Relaxed structures from a DFT study of CH3CH2CH2C adsorbed on Al-terminated θ-CuAl2(001)

They can include metastable forms and reference structures, such as a clean host or a free molecule. Learned potentials proposed many of the starting structures, and made any amorphous part.

A slab (Al64C4Cu24H7), relaxed in rev-vdW-DF2 with the first 48 atoms held:
99
Lattice="12.0884 0 0 0 12.0884 0 0 0 25" pbc="T T F"
Al 3.979 0.957 6
Al 10.023 0.957 6
Al 0.957 2.065 6
Al 7.001 2.065 6
Al 5.088 3.979 6
Al 11.132 3.979 6
Al 2.065 5.088 6
Al 8.11 5.088 6
Al 3.979 7.001 6
Al 10.023 7.001 6
Al 0.957 8.11 6
Al 7.001 8.11 6
Al 5.088 10.023 6
Al 11.132 10.023 6
Al 2.065 11.132 6
Al 8.11 11.132 6
Cu 0 0 7.218
Cu 6.044 0 7.218
Cu 3.022 3.022 7.218
Cu 9.066 3.022 7.218
Cu 0 6.044 7.218
Cu 6.044 6.044 7.218
Cu 3.022 9.066 7.218
Cu 9.066 9.066 7.218
Al 2.065 0.957 8.435
Al 8.11 0.957 8.435
Al 5.088 2.065 8.435
Al 11.132 2.065 8.435
Al 0.957 3.979 8.435
Al 7.001 3.979 8.435
Al 3.979 5.088 8.435
Al 10.023 5.088 8.435
Al 2.065 7.001 8.435
Al 8.11 7.001 8.435
Al 5.088 8.11 8.435
Al 11.132 8.11 8.435
Al 0.957 10.023 8.435
Al 7.001 10.023 8.435
Al 3.979 11.132 8.435
Al 10.023 11.132 8.435
Cu 0 0 9.653
Cu 6.044 0 9.653
Cu 3.022 3.022 9.653
Cu 9.066 3.022 9.653
Cu 0 6.044 9.653
Cu 6.044 6.044 9.653
Cu 3.022 9.066 9.653
Cu 9.066 9.066 9.653
Al 3.956 0.933 10.802
Al 0.955 2.084 10.783
Al 6.992 2.092 10.822
Al 5.082 3.993 10.819
Al 11.15 3.978 10.783
Al 8.108 5.084 10.829
Al 3.949 6.971 10.848
Al 10 6.978 10.802
Al 0.971 8.105 10.819
Al 6.996 8.118 10.824
Al 5.096 10.018 10.824
Al 11.158 10.015 10.822
Al 2.062 11.131 10.829
Al 8.135 11.157 10.802
Al 10.043 0.977 10.88
Al 2.053 5.075 10.875
Cu 6.035 0.015 12.116
Cu 3.019 3.012 12.08
Cu 12.078 6.041 12.08
Cu 9.081 9.057 12.116
Cu 12.084 0.053 12.159
Cu 9.119 3.018 12.16
Cu 6.024 6.051 12.15
Cu 3.029 9.046 12.15
Al 8.131 0.921 13.107
Al 2.087 0.973 13.13
Al 5.096 2.095 13.098
Al 11.459 2.393 13.075
Al 6.982 3.941 13.119
Al 10.039 5.109 13.129
Al 8.16 6.954 13.104
Al 11.162 8.118 13.098
Al 5.182 8.204 13.08
Al 0.919 10.004 13.119
Al 7.029 10.05 13.125
Al 3.932 11.182 13.104
Al 9.987 11.153 13.107
Al 4.052 4.997 13.214
Al 1.979 7.07 13.209
Al 1.273 4.294 13.496
C 2.556 5.577 14.409
H 4.756 6.54 15.85
H 3.502 7.788 15.841
C 2.739 5.768 15.914
C 3.785 6.821 16.3
H 3.024 4.808 16.389
H 1.776 6.051 16.382
C 3.945 6.993 17.808
H 4.702 7.754 18.049
H 4.256 6.049 18.282
H 2.997 7.303 18.273

A slab (Al64C4Cu24H7), relaxed in rev-vdW-DF2 with the first 48 atoms held:
99
Lattice="12.0884 0 0 0 12.0884 0 0 0 25" pbc="T T F"
Al 3.979 0.957 6
Al 10.023 0.957 6
Al 0.957 2.065 6
Al 7.001 2.065 6
Al 5.088 3.979 6
Al 11.132 3.979 6
Al 2.065 5.088 6
Al 8.11 5.088 6
Al 3.979 7.001 6
Al 10.023 7.001 6
Al 0.957 8.11 6
Al 7.001 8.11 6
Al 5.088 10.023 6
Al 11.132 10.023 6
Al 2.065 11.132 6
Al 8.11 11.132 6
Cu 0 0 7.218
Cu 6.044 0 7.218
Cu 3.022 3.022 7.218
Cu 9.066 3.022 7.218
Cu 0 6.044 7.218
Cu 6.044 6.044 7.218
Cu 3.022 9.066 7.218
Cu 9.066 9.066 7.218
Al 2.065 0.957 8.435
Al 8.11 0.957 8.435
Al 5.088 2.065 8.435
Al 11.132 2.065 8.435
Al 0.957 3.979 8.435
Al 7.001 3.979 8.435
Al 3.979 5.088 8.435
Al 10.023 5.088 8.435
Al 2.065 7.001 8.435
Al 8.11 7.001 8.435
Al 5.088 8.11 8.435
Al 11.132 8.11 8.435
Al 0.957 10.023 8.435
Al 7.001 10.023 8.435
Al 3.979 11.132 8.435
Al 10.023 11.132 8.435
Cu 0 0 9.653
Cu 6.044 0 9.653
Cu 3.022 3.022 9.653
Cu 9.066 3.022 9.653
Cu 0 6.044 9.653
Cu 6.044 6.044 9.653
Cu 3.022 9.066 9.653
Cu 9.066 9.066 9.653
Al 3.958 0.954 10.779
Al 10.025 0.968 10.815
Al 7.003 2.062 10.83
Al 5.111 3.956 10.799
Al 11.16 3.952 10.843
Al 2.052 5.084 10.818
Al 8.117 5.094 10.827
Al 3.953 6.993 10.82
Al 10.016 6.994 10.827
Al 0.961 8.11 10.829
Al 6.975 8.135 10.8
Al 11.155 10 10.8
Al 2.066 11.15 10.782
Al 8.117 11.156 10.821
Al 0.967 2.054 10.873
Al 5.067 10.043 10.881
Cu 3.028 3.017 12.08
Cu 6.03 6.035 12.114
Cu 9.075 9.08 12.115
Cu 0.002 12.079 12.078
Cu 9.086 3.028 12.154
Cu 12.082 6.029 12.152
Cu 3.027 9.121 12.16
Cu 5.991 12.082 12.159
Al 8.129 0.913 13.117
Al 5.075 2.089 13.118
Al 6.949 3.934 13.104
Al 3.95 5.094 13.096
Al 9.934 5.178 13.088
Al 2.11 6.984 13.117
Al 8.084 7.025 13.12
Al 5.122 8.129 13.107
Al 11.183 8.169 13.1
Al 0.939 10.046 13.132
Al 6.978 9.985 13.106
Al 10.016 11.159 13.097
Al 3.646 11.467 13.075
Al 11.064 1.979 13.198
Al 1.038 4.053 13.205
Al 1.739 1.278 13.507
C 0.452 2.566 14.407
H 3.076 2.758 15.584
C 0.208 2.793 15.9
H 11.354 3.353 16.057
H 1.43 4.556 16.17
H 0.061 1.819 16.41
C 2.679 2.844 16.609
C 1.328 3.553 16.629
H 2.6 1.826 17.024
H 3.429 3.392 17.2
H 1.017 3.721 17.674

A slab (Al64C4Cu24H7), relaxed in rev-vdW-DF2 with the first 48 atoms held:
99
Lattice="12.0884 0 0 0 12.0884 0 0 0 25" pbc="T T F"
Al 3.979 0.957 6
Al 10.023 0.957 6
Al 0.957 2.065 6
Al 7.001 2.065 6
Al 5.088 3.979 6
Al 11.132 3.979 6
Al 2.065 5.088 6
Al 8.11 5.088 6
Al 3.979 7.001 6
Al 10.023 7.001 6
Al 0.957 8.11 6
Al 7.001 8.11 6
Al 5.088 10.023 6
Al 11.132 10.023 6
Al 2.065 11.132 6
Al 8.11 11.132 6
Cu 0 0 7.218
Cu 6.044 0 7.218
Cu 3.022 3.022 7.218
Cu 9.066 3.022 7.218
Cu 0 6.044 7.218
Cu 6.044 6.044 7.218
Cu 3.022 9.066 7.218
Cu 9.066 9.066 7.218
Al 2.065 0.957 8.435
Al 8.11 0.957 8.435
Al 5.088 2.065 8.435
Al 11.132 2.065 8.435
Al 0.957 3.979 8.435
Al 7.001 3.979 8.435
Al 3.979 5.088 8.435
Al 10.023 5.088 8.435
Al 2.065 7.001 8.435
Al 8.11 7.001 8.435
Al 5.088 8.11 8.435
Al 11.132 8.11 8.435
Al 0.957 10.023 8.435
Al 7.001 10.023 8.435
Al 3.979 11.132 8.435
Al 10.023 11.132 8.435
Cu 0 0 9.653
Cu 6.044 0 9.653
Cu 3.022 3.022 9.653
Cu 9.066 3.022 9.653
Cu 0 6.044 9.653
Cu 6.044 6.044 9.653
Cu 3.022 9.066 9.653
Cu 9.066 9.066 9.653
Al 3.952 0.934 10.8
Al 9.992 0.929 10.847
Al 0.952 2.073 10.825
Al 7.019 2.058 10.822
Al 5.116 3.969 10.823
Al 11.14 3.973 10.823
Al 2.091 5.113 10.802
Al 8.108 5.088 10.826
Al 10.001 6.981 10.804
Al 0.949 8.135 10.82
Al 7.001 8.129 10.785
Al 5.107 10.022 10.783
Al 11.13 10.036 10.821
Al 2.064 11.127 10.828
Al 3.999 7.019 10.879
Al 8.095 11.126 10.868
Cu 6.027 0.006 12.073
Cu 3.036 3.013 12.117
Cu 9.071 2.996 12.148
Cu 12.077 6.06 12.115
Cu 9.063 9.063 12.084
Cu 12.07 0.006 12.152
Cu 6.041 6.098 12.161
Cu 3.076 9.06 12.156
Al 2.121 0.904 13.103
Al 5.111 2.079 13.099
Al 11.23 2.162 13.074
Al 0.986 4.011 13.127
Al 6.965 3.964 13.117
Al 3.942 5.11 13.107
Al 9.975 5.134 13.101
Al 2.085 6.966 13.106
Al 8.136 7.018 13.129
Al 11.141 8.147 13.1
Al 5.413 8.434 13.074
Al 0.941 9.984 13.121
Al 3.999 11.146 13.131
Al 10.046 11.107 13.171
Al 7.954 1.077 13.281
Al 7.295 10.357 13.473
C 8.565 11.643 14.414
H 9.235 2.329 15.412
H 10.776 0.368 15.921
C 8.772 11.632 15.931
H 9.047 10.609 16.251
C 9.419 1.98 16.443
H 7.813 11.85 16.444
C 9.833 0.511 16.483
H 10.199 2.631 16.866
H 8.492 2.143 17.016
H 10.052 0.231 17.528

A slab (Al64C4Cu24H7), relaxed in rev-vdW-DF2 with the first 48 atoms held:
99
Lattice="12.0884 0 0 0 12.0884 0 0 0 25" pbc="T T F"
Al 3.979 0.957 6
Al 10.023 0.957 6
Al 0.957 2.065 6
Al 7.001 2.065 6
Al 5.088 3.979 6
Al 11.132 3.979 6
Al 2.065 5.088 6
Al 8.11 5.088 6
Al 3.979 7.001 6
Al 10.023 7.001 6
Al 0.957 8.11 6
Al 7.001 8.11 6
Al 5.088 10.023 6
Al 11.132 10.023 6
Al 2.065 11.132 6
Al 8.11 11.132 6
Cu 0 0 7.218
Cu 6.044 0 7.218
Cu 3.022 3.022 7.218
Cu 9.066 3.022 7.218
Cu 0 6.044 7.218
Cu 6.044 6.044 7.218
Cu 3.022 9.066 7.218
Cu 9.066 9.066 7.218
Al 2.065 0.957 8.435
Al 8.11 0.957 8.435
Al 5.088 2.065 8.435
Al 11.132 2.065 8.435
Al 0.957 3.979 8.435
Al 7.001 3.979 8.435
Al 3.979 5.088 8.435
Al 10.023 5.088 8.435
Al 2.065 7.001 8.435
Al 8.11 7.001 8.435
Al 5.088 8.11 8.435
Al 11.132 8.11 8.435
Al 0.957 10.023 8.435
Al 7.001 10.023 8.435
Al 3.979 11.132 8.435
Al 10.023 11.132 8.435
Cu 0 0 9.653
Cu 6.044 0 9.653
Cu 3.022 3.022 9.653
Cu 9.066 3.022 9.653
Cu 0 6.044 9.653
Cu 6.044 6.044 9.653
Cu 3.022 9.066 9.653
Cu 9.066 9.066 9.653
Al 3.981 0.96 10.829
Al 0.938 2.067 10.783
Al 7.007 2.05 10.82
Al 5.097 3.952 10.822
Al 11.133 3.96 10.783
Al 8.132 5.111 10.802
Al 3.954 6.975 10.802
Al 10.026 7.002 10.829
Al 0.931 8.118 10.822
Al 6.993 8.115 10.824
Al 5.093 10.015 10.824
Al 11.118 10.027 10.818
Al 2.089 11.154 10.802
Al 8.14 11.162 10.848
Al 10.035 0.969 10.875
Al 2.046 5.068 10.88
Cu 0.011 0.003 12.079
Cu 9.069 3.032 12.08
Cu 6.054 6.029 12.116
Cu 3.008 9.076 12.116
Cu 2.97 3.026 12.159
Cu 0.004 5.992 12.159
Cu 9.059 9.087 12.15
Cu 6.066 12.081 12.151
Al 2.05 0.935 13.129
Al 5.107 2.104 13.119
Al 0.631 3.652 13.075
Al 6.993 3.949 13.098
Al 3.958 5.124 13.107
Al 10.002 5.072 13.129
Al 2.102 6.98 13.107
Al 8.157 6.951 13.104
Al 5.061 8.083 13.125
Al 11.17 8.128 13.119
Al 6.908 9.929 13.081
Al 0.927 10.014 13.098
Al 3.929 11.178 13.104
Al 8.037 1.047 13.217
Al 10.11 11.063 13.208
Al 10.818 1.752 13.494
C 9.536 0.469 14.409
C 9.362 0.277 15.915
H 8.628 10.334 15.851
H 7.356 11.564 15.858
C 8.332 11.299 16.307
H 10.331 0.008 16.38
H 9.066 1.234 16.39
C 8.178 11.131 17.816
H 7.434 10.359 18.061
H 9.132 10.838 18.281
H 7.852 12.071 18.287

A slab (Al64C4Cu24H7), relaxed in rev-vdW-DF2 with the first 48 atoms held:
99
Lattice="12.0884 0 0 0 12.0884 0 0 0 25" pbc="T T F"
Al 3.979 0.957 6
Al 10.023 0.957 6
Al 0.957 2.065 6
Al 7.001 2.065 6
Al 5.088 3.979 6
Al 11.132 3.979 6
Al 2.065 5.088 6
Al 8.11 5.088 6
Al 3.979 7.001 6
Al 10.023 7.001 6
Al 0.957 8.11 6
Al 7.001 8.11 6
Al 5.088 10.023 6
Al 11.132 10.023 6
Al 2.065 11.132 6
Al 8.11 11.132 6
Cu 0 0 7.218
Cu 6.044 0 7.218
Cu 3.022 3.022 7.218
Cu 9.066 3.022 7.218
Cu 0 6.044 7.218
Cu 6.044 6.044 7.218
Cu 3.022 9.066 7.218
Cu 9.066 9.066 7.218
Al 2.065 0.957 8.435
Al 8.11 0.957 8.435
Al 5.088 2.065 8.435
Al 11.132 2.065 8.435
Al 0.957 3.979 8.435
Al 7.001 3.979 8.435
Al 3.979 5.088 8.435
Al 10.023 5.088 8.435
Al 2.065 7.001 8.435
Al 8.11 7.001 8.435
Al 5.088 8.11 8.435
Al 11.132 8.11 8.435
Al 0.957 10.023 8.435
Al 7.001 10.023 8.435
Al 3.979 11.132 8.435
Al 10.023 11.132 8.435
Cu 0 0 9.653
Cu 6.044 0 9.653
Cu 3.022 3.022 9.653
Cu 9.066 3.022 9.653
Cu 0 6.044 9.653
Cu 6.044 6.044 9.653
Cu 3.022 9.066 9.653
Cu 9.066 9.066 9.653
Al 10.016 0.95 10.827
Al 3.99 0.959 10.815
Al 0.934 2.088 10.8
Al 6.974 2.094 10.843
Al 11.132 3.983 10.829
Al 2.084 5.088 10.782
Al 8.106 5.074 10.819
Al 3.977 6.98 10.779
Al 10.015 6.975 10.82
Al 6.978 8.132 10.8
Al 5.084 10.024 10.83
Al 11.157 9.997 10.801
Al 2.09 11.139 10.821
Al 8.116 11.139 10.827
Al 5.076 3.989 10.873
Al 0.977 8.089 10.881
Cu 0.013 0.009 12.116
Cu 3.013 3.024 12.078
Cu 6.04 6.05 12.08
Cu 9.057 9.052 12.115
Cu 6.05 0.019 12.154
Cu 9.051 3.016 12.152
Cu 0.056 6.049 12.16
Cu 3.016 9.012 12.159
Al 2.093 0.949 13.097
Al 8.2 0.868 13.088
Al 11.191 2.117 13.1
Al 0.98 3.961 13.132
Al 10.007 5.131 13.118
Al 2.401 6.667 13.075
Al 8.117 6.972 13.096
Al 5.111 8.096 13.119
Al 11.151 8.143 13.107
Al 0.919 10 13.106
Al 6.955 9.97 13.104
Al 10.047 11.106 13.12
Al 3.936 11.15 13.117
Al 5.003 1.997 13.196
Al 7.076 4.06 13.207
Al 4.302 4.761 13.509
C 5.59 3.473 14.407
H 5.775 6.093 15.595
C 5.818 3.224 15.9
H 6.38 2.283 16.053
H 7.579 4.45 16.173
H 4.845 3.074 16.41
C 6.576 4.343 16.631
C 5.865 5.693 16.619
H 4.848 5.611 17.036
H 6.413 6.442 17.211
H 6.746 4.029 17.676
